Relaxed structures from a DFT study of these cases:
- an O vacancy with added N near the interface of amorphous HfO2 on amorphous InGaZn4O7
- an O vacancy near the interface of amorphous HfO2 on amorphous InGaZn4O7

They can include metastable forms and reference structures, such as a clean host or a free molecule. Learned potentials proposed many of the starting structures, and made any amorphous part.

A periodic cell (Ga11Hf40In11NO156Zn44, charge +3), relaxed in HSE06:
263
Lattice="11 0 0 0 11 0 0 0 26.5684" pbc="T T T"
O 4.422 8.609 0.056
O 2.951 6.498 0.601
O 10.929 7.159 0.582
In 1.518 2.587 0.791
O 6.764 8.996 0.914
O 9.707 9.54 0.904
Zn 0.148 10.849 1.02
Zn 7.307 7.127 1.121
O 6.138 5.566 1.296
Zn 2.858 8.408 1.342
O 1.868 10.01 1.356
O 5.174 0.006 1.485
Zn 5.868 1.831 1.464
O 1.349 4.522 1.452
In 7.967 10.537 1.584
Zn 4.371 5.994 1.94
O 10.856 1.647 1.951
Zn 3.312 0.101 2.088
O 7.784 1.472 2.239
Zn 10.127 7.944 2.224
O 2.615 1.897 2.418
Zn 5.522 9.206 2.498
O 5.33 3.279 2.595
Ga 9.278 2.388 2.717
O 8.844 4.144 2.666
Zn 6.869 4.385 2.705
O 8.381 7.25 2.798
O 4.23 7.834 2.777
Zn 1.433 5.178 3.236
O 3.411 5.464 3.623
O 7.031 9.982 3.583
Zn 0.948 1.842 3.655
O 0.049 6.469 3.681
In 3.683 3.224 3.752
O 3.957 10.535 3.926
O 10.223 9.142 3.955
In 8.976 5.692 4.133
Zn 5.723 0.214 4.417
O 1.674 3.514 4.425
Zn 8.145 8.64 4.428
O 9.9 1.857 4.452
Ga 3.668 7.146 4.459
O 7.024 4.853 4.635
O 2.152 8.309 4.572
Zn 10.054 10.93 4.703
Ga 0.364 7.901 4.797
O 1.242 0.302 5.018
O 4.949 2.05 5.045
Ga 2.69 10.024 5.088
Zn 6.296 3.342 5.501
O 8.175 7.167 5.691
O 4.986 7.386 5.694
Zn 0.897 4.604 5.922
O 9.911 4.9 5.868
Zn 9.452 2.999 6.066
Zn 6.435 6.114 6.087
O 8.83 10.441 6.13
O 2.158 5.945 6.447
O 5.936 10.826 6.402
Ga 1.13 1.316 6.581
O 10.966 7.861 6.577
Zn 4.614 1.291 6.793
O 7.673 2.39 6.779
Zn 5.286 8.963 6.786
O 3.281 9.559 6.791
O 0.332 2.903 6.92
O 5.295 4.476 6.917
Ga 7.593 0.482 6.98
In 9.341 6.495 7.335
Zn 10.072 9.489 7.306
O 2.78 1.141 7.377
Zn 3.615 5.215 7.452
O 0.154 0.15 7.649
Zn 1.772 7.448 7.647
O 7.528 5.502 8.086
Ga 2.531 10.397 8.309
O 6.256 8.288 8.445
In 6.521 3.625 8.453
O 5.142 2.001 8.574
Zn 0.56 3.822 8.699
O 10.607 5.518 8.72
O 9.296 8.349 8.735
O 7.548 0.21 8.791
O 1.435 8.979 8.823
O 3.438 6.813 8.873
O 2.524 4.045 8.955
Zn 3.237 2.268 9.202
Ga 0.086 0.856 9.347
Zn 4.515 8.302 9.473
O 4.066 10.199 9.515
Zn 5.643 0.482 9.66
O 1.904 0.738 9.739
In 6.625 6.441 9.715
O 10.582 2.521 9.785
In 7.634 9.313 9.82
O 5.29 4.82 10.126
In 10.84 8.856 10.22
O 9.951 10.835 10.32
O 7.3 3.004 10.448
In 3.234 5.443 10.415
Zn 8.201 1.235 10.496
Ga 10.217 5.815 10.46
O 8.365 6.032 10.906
O 0.441 7.032 11.048
O 5.843 8.018 10.972
O 4.005 1.833 11.187
O 6.771 10.902 11.168
In 3.009 10.812 11.257
Zn 5.515 3.225 11.376
O 8.897 8.816 11.476
Zn 8.402 4.147 11.607
Zn 10.724 2.494 11.738
O 10.404 4.437 11.692
O 1.269 9.665 11.741
O 2.277 4.502 12.062
O 3.619 6.816 12.128
Zn 1.884 7.843 12.196
Zn 2.655 2.627 12.31
Zn 9.468 10.5 12.275
O 9.083 1.463 12.389
Zn 8.363 7.313 12.516
Ga 5.04 7.889 12.716
O 1.034 1.634 12.887
N 3.891 9.702 12.948
Zn 0.566 5.298 13.07
Zn 6.544 10.87 13.071
O 5.18 4 13.193
Zn 3.563 5.17 13.405
O 6.618 7.048 13.39
O 8.255 4.041 13.551
Zn 1.081 10.625 13.566
O 4.645 10.681 13.64
O 1.367 6.975 13.85
O 2.822 9.396 13.819
O 6.657 1.68 13.936
Zn 6.601 5.109 13.881
O 9.591 6.559 13.858
Ga 8.431 2.242 13.987
O 10.268 9.875 13.953
O 3.064 2.563 14.274
O 7.37 9.608 14.304
Zn 10.741 7.998 14.403
O 0.022 4.048 14.577
O 4.654 7.865 14.746
Hf 4.983 2.44 14.799
Hf 1.149 2.382 14.956
O 3.038 5.481 15.212
O 9.633 1.57 15.275
Hf 9.383 5.125 15.278
O 1.308 0.42 15.399
Hf 2.701 7.483 15.414
Hf 6.737 7.84 15.448
O 7.379 5.855 15.543
Zn 4.386 10.139 15.501
Hf 8.914 10.312 15.492
O 5.115 3.939 16.062
O 0.822 8.177 16.116
O 8.644 8.348 16.142
O 4.832 1.001 16.2
O 8.204 3.712 16.204
O 7.648 0.568 16.497
O 1.864 3.188 16.694
O 3.141 9.214 16.729
O 5.877 9.355 16.758
O 10.292 10.029 16.922
O 9.92 6.034 16.967
Hf 3.325 4.671 17.051
O 5.843 6.831 17.094
Hf 1.366 10.279 17.075
Hf 8.777 2.124 17.326
Hf 6.686 4.848 17.37
O 3.152 6.703 17.417
Hf 10.289 7.947 17.545
Hf 5.971 0.298 17.714
Hf 4.66 8.11 18
O 10.272 3.58 18.069
O 1.951 0.793 18.151
O 10.248 1.111 18.365
O 7.268 3.004 18.359
O 4.842 4.53 18.45
Hf 0.916 2.416 18.553
O 7.787 5.91 18.739
O 0.732 9.124 18.719
O 4.824 10.038 18.892
O 7.609 0.482 18.965
O 8.933 8.674 18.953
O 2.296 4.102 19.059
O 5.178 1.636 19.209
Hf 9.597 5.143 19.22
O 0.217 6.569 19.171
Hf 9.374 10.667 19.614
O 5.612 7.562 19.756
Hf 4.232 3.401 20.057
Hf 7.696 7.729 20.266
Hf 7.237 2.113 20.38
O 8.68 3.678 20.411
Hf 1.639 5.624 20.367
Hf 4.415 0.114 20.531
O 0.628 2.141 20.529
O 2.704 7.46 20.62
Hf 1.239 8.934 20.598
O 2.48 10.466 20.674
O 8.999 1.181 20.89
O 10.874 4.704 20.884
O 8.954 6.443 20.987
O 10.883 10.414 21.034
O 3.359 1.832 21.069
O 5.905 3.556 21.085
O 8.336 9.582 21.236
O 3.413 4.853 21.305
O 6.188 0.608 21.419
Hf 9.993 2.795 21.653
Hf 4.706 7.457 21.651
O 4.764 9.517 21.803
Hf 1.624 0.932 21.882
O 0.014 7.919 22.037
O 6.732 8.023 22.123
O 1.362 5.841 22.451
O 7.807 2.603 22.644
O 5.72 5.941 22.563
Hf 10.088 5.978 22.614
Hf 6.635 10.072 22.661
O 1.587 3.051 22.86
Hf 9.959 9.897 22.882
O 10.844 1.137 22.996
Hf 6.502 4.144 23.008
O 1.512 9.665 22.971
O 10.232 3.989 23.302
Hf 2.819 4.473 23.251
O 3.589 7.432 23.348
O 8.209 5.515 23.479
Hf 1.546 7.648 23.518
O 8.317 10.901 23.536
O 4.599 3.482 23.62
O 2.562 0.873 23.704
O 8.922 8.233 23.727
Hf 7.108 7.153 24.096
O 5.743 0.642 24.212
O 6.116 8.961 24.45
O 10.936 6.741 24.548
Hf 7.725 1.499 24.648
Hf 0.422 2.49 24.553
O 2.421 5.744 24.812
O 10.767 9.739 24.793
Hf 4.11 1.851 24.857
O 7.162 3.577 24.981
Zn 9.086 4.146 25.009
Hf 1.867 10.438 24.983
O 9.498 2.106 25.169
O 5.612 6.111 25.182
O 2.134 8.432 25.296
O 2.381 3.004 25.401
Hf 3.928 7.158 25.426
Hf 9.841 8.161 25.698
O 3.677 0.042 25.788
O 10.963 4.132 25.802
O 8.162 7.097 25.905
O 0.875 0.954 26.002
Hf 5.58 10.19 26.068
O 7.312 0.363 26.272
Zn 5.899 4.41 26.278
O 5.08 2.623 26.394
Hf 1.077 5.706 26.417

A periodic cell (Ga11Hf40In11NO156Zn44, charge +2, net moment 1 μB), relaxed in HSE06:
263
Lattice="11 0 0 0 11 0 0 0 26.5684" pbc="T T T"
O 2.956 6.445 0.575
O 10.942 7.143 0.592
In 1.453 2.606 0.812
O 6.752 9.007 0.91
O 9.695 9.529 0.937
Zn 0.092 10.862 1.043
Zn 7.3 7.142 1.12
O 1.882 10.034 1.14
O 6.143 5.575 1.322
Zn 2.855 8.399 1.254
Zn 5.859 1.835 1.437
O 1.243 4.539 1.44
O 5.157 0.01 1.473
In 7.946 10.545 1.586
Zn 4.362 5.989 1.925
Zn 3.291 0.116 2.026
O 10.812 1.637 1.998
Zn 10.117 7.918 2.224
O 7.752 1.465 2.294
O 2.576 1.894 2.424
Zn 5.497 9.219 2.465
O 5.315 3.277 2.593
O 8.825 4.141 2.703
Zn 6.852 4.385 2.721
O 4.188 7.855 2.728
Ga 9.243 2.385 2.766
O 8.368 7.254 2.813
Zn 1.408 5.197 3.207
O 3.387 5.483 3.609
O 6.996 9.976 3.584
Zn 0.927 1.861 3.673
In 3.663 3.23 3.738
O 0.032 6.483 3.702
O 3.917 10.566 3.893
O 10.215 9.157 3.958
In 8.959 5.701 4.149
Zn 5.696 0.232 4.389
O 1.66 3.537 4.422
Ga 3.651 7.177 4.418
Zn 8.128 8.649 4.424
O 9.884 1.871 4.497
O 7.001 4.871 4.647
O 2.133 8.331 4.552
Zn 10.045 10.939 4.717
Ga 0.35 7.921 4.808
O 1.222 0.318 5.023
O 4.931 2.077 5.044
Ga 2.674 10.046 5.075
Zn 6.274 3.366 5.523
O 4.975 7.423 5.645
O 8.164 7.183 5.703
Zn 0.897 4.629 5.922
O 9.907 4.922 5.886
Zn 9.447 3.025 6.098
Zn 6.411 6.149 6.073
O 8.815 10.442 6.132
O 5.93 10.854 6.383
O 2.142 5.963 6.49
Ga 1.12 1.342 6.582
O 10.964 7.893 6.592
Zn 4.606 1.304 6.785
O 7.663 2.411 6.785
Zn 5.281 8.987 6.762
O 3.269 9.581 6.771
O 0.339 2.935 6.937
O 5.294 4.529 6.941
Ga 7.587 0.501 6.972
In 9.345 6.521 7.343
Zn 10.059 9.517 7.328
O 2.774 1.169 7.364
Zn 3.61 5.254 7.499
O 0.132 0.186 7.648
Zn 1.751 7.462 7.691
O 7.566 5.497 8.105
Ga 2.547 10.422 8.299
O 6.265 8.31 8.389
In 6.516 3.647 8.471
O 5.151 2.018 8.557
Zn 0.571 3.865 8.715
O 10.637 5.574 8.733
O 7.583 0.231 8.785
O 9.306 8.369 8.758
O 3.435 6.846 8.908
O 1.44 9.02 8.853
O 2.529 4.089 9.01
Zn 3.26 2.314 9.207
Ga 0.101 0.899 9.342
Zn 4.552 8.332 9.449
O 4.086 10.231 9.459
Zn 5.657 0.494 9.638
O 1.917 0.775 9.718
In 6.661 6.446 9.707
O 10.579 2.557 9.785
In 7.632 9.319 9.829
O 5.3 4.849 10.132
In 10.854 8.894 10.258
O 10.025 10.849 10.342
Zn 8.195 1.294 10.48
O 7.299 3.061 10.464
In 3.263 5.483 10.477
Ga 10.231 5.87 10.472
O 8.391 6.082 10.931
O 5.943 8.02 10.916
O 0.466 7.085 11.069
O 6.804 10.944 11.142
O 4.007 1.921 11.164
In 3.028 10.891 11.238
Zn 5.527 3.289 11.438
O 8.903 8.847 11.495
Zn 8.412 4.205 11.629
Zn 10.749 2.542 11.744
O 10.422 4.487 11.697
O 1.403 9.728 11.899
O 3.679 6.89 12.125
O 2.3 4.607 12.171
Zn 1.97 7.896 12.158
O 9.079 1.533 12.34
Zn 2.685 2.718 12.311
Zn 9.487 10.564 12.258
N 4.37 9.855 12.535
Zn 8.346 7.359 12.575
Ga 5.107 7.976 12.679
O 1.074 1.712 12.88
Zn 6.579 10.901 13.039
Zn 0.503 5.412 13.098
O 5.159 4.059 13.241
O 6.58 7.057 13.438
O 4.6 10.728 13.521
O 8.239 4.096 13.571
Zn 3.573 5.271 13.55
Zn 1.061 10.736 13.729
O 6.609 1.71 13.848
O 1.388 7.097 13.808
Ga 8.371 2.287 13.934
O 9.597 6.592 13.908
O 10.221 9.914 13.917
Zn 6.577 5.119 13.976
O 3.132 2.593 14.258
O 7.268 9.597 14.27
Zn 10.732 8.072 14.409
O 10.991 4.158 14.613
O 4.53 8.08 14.652
Hf 5 2.394 14.859
Hf 1.231 2.58 14.946
O 2.28 9.706 14.931
O 9.368 1.505 15.245
Hf 9.345 5.163 15.368
O 3.119 5.667 15.407
Hf 2.565 7.639 15.432
Zn 4.255 10.044 15.422
Hf 8.8 10.34 15.432
Hf 6.595 7.843 15.51
O 0.956 0.789 15.554
O 7.355 5.898 15.628
O 5.193 3.88 16.1
O 4.807 0.862 16.158
O 8.181 3.717 16.236
O 0.688 7.914 16.206
O 8.472 8.367 16.187
O 7.562 0.49 16.562
O 1.963 3.272 16.682
O 10.293 9.954 16.663
O 5.732 9.266 16.791
Hf 1.34 10.261 16.884
O 5.536 6.691 17.041
O 9.864 6.011 17.108
O 3.003 8.835 17.145
Hf 3.446 4.64 17.183
Hf 8.769 2.076 17.333
Hf 6.721 4.807 17.466
Hf 10.141 8.019 17.539
Hf 5.94 0.19 17.755
O 2.02 0.717 18.009
O 10.308 3.493 17.952
O 3.03 6.315 18.241
Hf 4.55 7.977 18.188
O 10.265 1.026 18.293
Hf 0.994 2.323 18.475
O 7.366 3.031 18.456
O 4.991 4.372 18.529
O 0.441 9.367 18.662
O 7.812 5.943 18.802
O 7.657 0.523 19.008
O 2.5 3.829 19.032
O 8.804 8.751 18.958
O 4.936 9.891 19
O 5.101 1.527 19.175
Hf 9.731 5.112 19.177
O 0.285 6.825 19.271
Hf 9.454 10.693 19.643
O 5.692 7.437 19.826
Hf 1.902 5.677 20.028
Hf 4.271 3.241 20.088
Hf 7.751 7.643 20.269
O 0.844 1.893 20.439
O 0.276 4.45 20.364
Hf 1.161 8.809 20.406
Hf 7.381 2.128 20.479
O 8.855 3.719 20.457
Hf 4.45 0.012 20.577
O 2.813 7.561 20.62
O 2.506 10.31 20.621
O 9.173 1.255 20.904
O 9.133 6.422 20.962
O 5.956 3.536 21.091
O 10.982 10.371 21.068
O 3.47 4.881 21.216
O 3.464 1.686 21.261
O 8.45 9.589 21.321
O 6.276 0.54 21.372
Hf 10.365 2.869 21.508
Hf 4.751 7.452 21.672
Hf 1.687 0.72 21.919
O 4.816 9.492 21.892
O 6.81 7.994 22.122
O 0.047 8.062 22.094
O 1.325 5.934 22.286
O 5.726 5.95 22.621
Hf 6.727 10.045 22.638
O 7.65 2.513 22.688
Hf 10.043 6.172 22.739
O 1.507 3.102 22.776
O 10.876 1.12 22.937
Hf 10.004 9.92 22.869
Hf 6.445 4.115 23.038
O 10.241 4.144 23.084
Hf 2.734 4.551 23.089
O 1.659 9.756 23.106
O 3.628 7.439 23.368
O 8.181 5.496 23.522
Hf 1.611 7.707 23.474
O 4.513 3.522 23.6
O 8.343 10.841 23.616
O 9.015 8.073 23.688
O 2.357 1.011 23.883
Hf 7.104 7.136 24.119
O 5.733 0.665 24.234
O 6.2 8.976 24.449
Hf 0.505 2.399 24.519
Hf 7.718 1.51 24.611
O 0.02 6.765 24.583
O 2.426 5.725 24.736
Zn 9.126 4.109 24.847
O 10.761 9.734 24.817
Hf 4.068 1.911 24.864
O 9.533 2.125 25.038
O 7.153 3.561 24.997
Hf 1.871 10.417 25.144
O 5.637 6.11 25.226
O 2.12 8.374 25.329
Hf 3.929 7.114 25.418
O 2.366 3.016 25.498
O 10.98 4.131 25.678
Hf 9.876 8.15 25.712
O 3.707 0.065 25.777
O 8.173 7.133 25.926
Hf 5.598 10.215 26.022
O 0.811 0.961 26.07
O 7.3 0.412 26.301
Zn 5.923 4.411 26.297
Hf 1.073 5.689 26.341
O 5.046 2.659 26.407
O 4.428 8.612 26.564

A periodic cell (Ga11Hf40In11NO156Zn44, charge +1), relaxed in HSE06:
263
Lattice="11 0 0 0 11 0 0 0 26.5684" pbc="T T T"
O 4.404 8.557 0.068
O 2.917 6.417 0.627
O 10.913 7.098 0.573
In 1.485 2.543 0.801
O 6.739 8.97 0.943
O 9.696 9.504 0.91
Zn 7.315 7.111 1.126
Zn 0.12 10.81 1.08
O 6.149 5.55 1.319
O 1.875 9.977 1.293
Zn 5.879 1.773 1.413
O 1.211 4.473 1.423
Zn 2.854 8.353 1.373
O 5.141 10.96 1.506
In 7.952 10.509 1.587
O 10.856 1.599 2.01
Zn 4.404 6.037 1.969
Zn 3.294 0.069 2.111
Zn 10.143 7.919 2.201
O 7.81 1.436 2.282
O 2.614 1.879 2.423
Zn 5.495 9.161 2.527
O 5.4 3.217 2.582
O 8.877 4.133 2.688
Zn 6.902 4.368 2.703
Ga 9.289 2.373 2.754
O 8.402 7.256 2.797
O 4.171 7.823 2.848
Zn 1.451 5.186 3.157
O 3.431 5.427 3.584
O 7.005 9.972 3.589
Zn 0.972 1.869 3.69
In 3.721 3.224 3.701
O 0.102 6.522 3.658
O 10.242 9.194 3.923
O 3.94 10.618 3.992
In 9.022 5.716 4.121
Zn 5.738 0.241 4.408
O 1.712 3.545 4.396
Zn 8.184 8.698 4.434
O 9.941 1.904 4.496
O 7.067 4.905 4.619
Ga 3.563 7.053 4.601
O 2.162 8.396 4.577
Zn 10.109 10.972 4.712
Ga 0.387 7.971 4.769
O 4.99 2.11 5.034
O 1.254 0.341 5.086
Ga 2.708 10.068 5.169
Zn 6.337 3.401 5.498
O 8.26 7.217 5.671
O 5.011 7.426 5.683
Zn 1.036 4.711 5.866
O 10.029 4.986 5.853
Zn 9.545 3.089 6.084
Zn 6.497 6.193 6.051
O 8.848 10.449 6.086
O 2.367 6.129 6.184
O 5.959 10.884 6.414
Ga 1.158 1.38 6.637
O 0.078 7.969 6.576
O 7.741 2.461 6.736
Zn 4.638 1.363 6.762
Zn 5.28 8.989 6.81
Ga 7.65 0.549 6.926
O 0.458 3.032 6.906
O 5.345 4.568 6.897
O 3.242 9.557 6.902
In 9.454 6.592 7.31
Zn 10.142 9.599 7.32
O 2.824 1.178 7.406
Zn 3.701 5.409 7.436
Zn 1.959 7.736 7.537
O 0.059 0.332 7.683
O 7.63 5.575 7.989
In 6.567 3.737 8.431
O 6.228 8.401 8.435
O 5.189 2.115 8.502
Ga 2.618 10.521 8.49
O 7.677 0.32 8.742
Zn 0.604 3.925 8.696
O 10.711 5.647 8.711
O 3.454 6.98 8.736
O 9.33 8.439 8.695
O 2.563 4.258 8.919
O 1.415 9.165 8.871
Zn 3.277 2.47 9.146
Ga 0.136 0.957 9.416
Zn 5.712 0.573 9.504
In 6.789 6.567 9.596
Zn 4.538 8.398 9.656
O 4.119 10.342 9.693
O 1.96 0.894 9.788
O 10.598 2.64 9.768
In 7.707 9.437 9.802
O 5.351 5.064 10.055
In 10.843 8.969 10.248
O 7.313 3.194 10.423
In 3.291 5.681 10.389
O 10.053 10.917 10.422
Zn 8.205 1.412 10.477
Ga 10.348 5.959 10.457
O 8.49 6.107 10.842
O 6.281 8.162 10.907
O 6.759 0.089 11.047
O 3.95 2.323 11.051
O 0.554 7.21 11.065
Zn 5.531 3.517 11.37
O 8.999 8.819 11.42
In 3.2 0.294 11.472
O 3.84 7.473 11.544
Zn 8.498 4.274 11.611
Zn 10.754 2.611 11.73
O 10.538 4.586 11.689
O 1.765 9.949 12.049
O 2.449 4.952 12.181
Zn 2.095 8.057 12.165
O 9.085 1.683 12.295
Zn 2.625 3.02 12.27
Zn 9.205 10.562 12.34
Zn 8.426 7.341 12.514
Ga 5.403 7.923 12.5
Zn 6.252 0.227 12.902
O 1.125 1.911 12.866
Zn 0.523 5.537 13.122
O 4.328 0.611 13.25
O 5.161 4.122 13.219
O 6.706 6.922 13.382
O 8.344 4.176 13.563
O 7.674 10.221 13.664
Zn 1.123 10.75 13.741
Zn 3.536 5.063 13.849
O 1.462 7.189 13.765
O 10.339 9.955 13.842
O 6.644 1.933 13.908
Ga 8.416 2.359 13.919
O 9.646 6.617 13.907
Zn 6.628 5.048 13.981
N 5.075 8.812 14.142
O 3.022 3.007 14.28
Zn 10.753 8.142 14.287
Hf 4.898 2.342 14.749
O 10.998 4.259 14.654
O 4.391 7.623 14.719
Zn 4.105 10.371 14.829
Hf 1.156 2.627 14.951
O 2.319 9.618 15.043
O 9.457 1.582 15.226
Hf 8.8 10.475 15.277
Hf 9.329 5.204 15.389
O 1.108 0.763 15.483
O 2.949 5.637 15.575
Hf 2.403 7.59 15.583
Hf 6.406 7.738 15.559
O 7.319 5.875 15.662
O 8.33 8.508 15.966
O 4.764 0.81 16.086
O 5.109 3.809 16.092
O 8.173 3.718 16.231
O 0.518 7.855 16.164
O 7.523 0.5 16.488
O 10.286 10.018 16.539
O 1.869 3.222 16.741
O 5.74 9.135 16.889
Hf 1.315 10.26 16.914
O 5.437 6.579 17.07
O 9.761 6.093 17.159
Hf 8.724 2.063 17.314
Hf 3.399 4.548 17.255
O 2.807 8.706 17.342
Hf 9.895 8.144 17.367
Hf 6.658 4.734 17.458
Hf 5.885 0.103 17.685
O 10.249 3.511 17.942
O 1.938 0.707 18.044
Hf 4.487 7.938 18.214
O 10.199 1.024 18.292
O 7.314 2.965 18.439
O 3.011 6.205 18.361
Hf 0.916 2.327 18.509
O 4.966 4.274 18.565
O 0.199 9.357 18.643
O 7.728 5.865 18.832
O 8.63 8.703 18.888
O 7.599 0.442 18.963
O 4.853 9.85 18.981
O 2.473 3.733 19.09
O 5.064 1.453 19.168
Hf 9.682 5.107 19.197
O 0.348 6.811 19.442
Hf 9.405 10.625 19.617
O 5.627 7.393 19.849
Hf 4.238 3.153 20.115
Hf 1.89 5.602 20.1
O 0.227 4.368 20.35
Hf 7.677 7.586 20.268
Hf 1.063 8.682 20.341
Hf 7.331 2.046 20.442
O 8.806 3.658 20.434
O 0.776 1.821 20.461
O 2.443 10.222 20.573
Hf 4.391 10.936 20.562
O 2.758 7.498 20.729
O 9.118 1.179 20.885
O 9.091 6.383 20.963
O 5.933 3.449 21.107
O 10.935 10.283 21.053
O 3.41 1.599 21.264
O 3.458 4.794 21.28
O 8.41 9.517 21.295
O 6.232 0.474 21.362
Hf 10.296 2.804 21.509
Hf 4.7 7.39 21.7
Hf 1.636 0.617 21.888
O 4.761 9.436 21.904
O 0.025 8.001 22.097
O 6.762 7.951 22.139
O 1.294 5.845 22.332
O 5.717 5.887 22.629
Hf 6.666 9.999 22.65
O 7.649 2.45 22.692
Hf 10.015 6.122 22.744
O 1.456 3.048 22.792
Hf 9.955 9.853 22.846
O 10.836 1.034 22.94
Hf 6.429 4.048 23.035
O 10.186 4.09 23.069
Hf 2.704 4.464 23.144
O 1.658 9.694 23.095
O 3.625 7.376 23.414
Hf 1.608 7.649 23.45
O 8.155 5.445 23.543
O 4.503 3.445 23.607
O 8.301 10.772 23.614
O 8.984 8.013 23.677
O 2.336 0.949 23.859
Hf 7.061 7.079 24.122
O 5.711 0.6 24.224
Hf 0.479 2.322 24.515
O 6.156 8.921 24.477
Hf 7.697 1.452 24.607
O 0.004 6.722 24.574
Zn 9.103 4.049 24.843
O 2.417 5.667 24.777
O 10.739 9.683 24.787
Hf 4.054 1.83 24.853
O 9.509 2.06 25.049
O 7.124 3.499 25.004
Hf 1.845 10.358 25.095
O 5.598 6.064 25.245
O 2.101 8.331 25.319
O 2.35 2.957 25.466
Hf 3.891 7.075 25.47
O 10.965 4.078 25.652
Hf 9.857 8.106 25.692
O 3.678 10.987 25.773
O 8.149 7.103 25.92
O 0.816 0.892 26.075
Hf 5.566 10.148 26.06
O 7.253 0.379 26.317
Zn 5.884 4.36 26.304
Hf 1.044 5.638 26.343
O 5.007 2.6 26.404
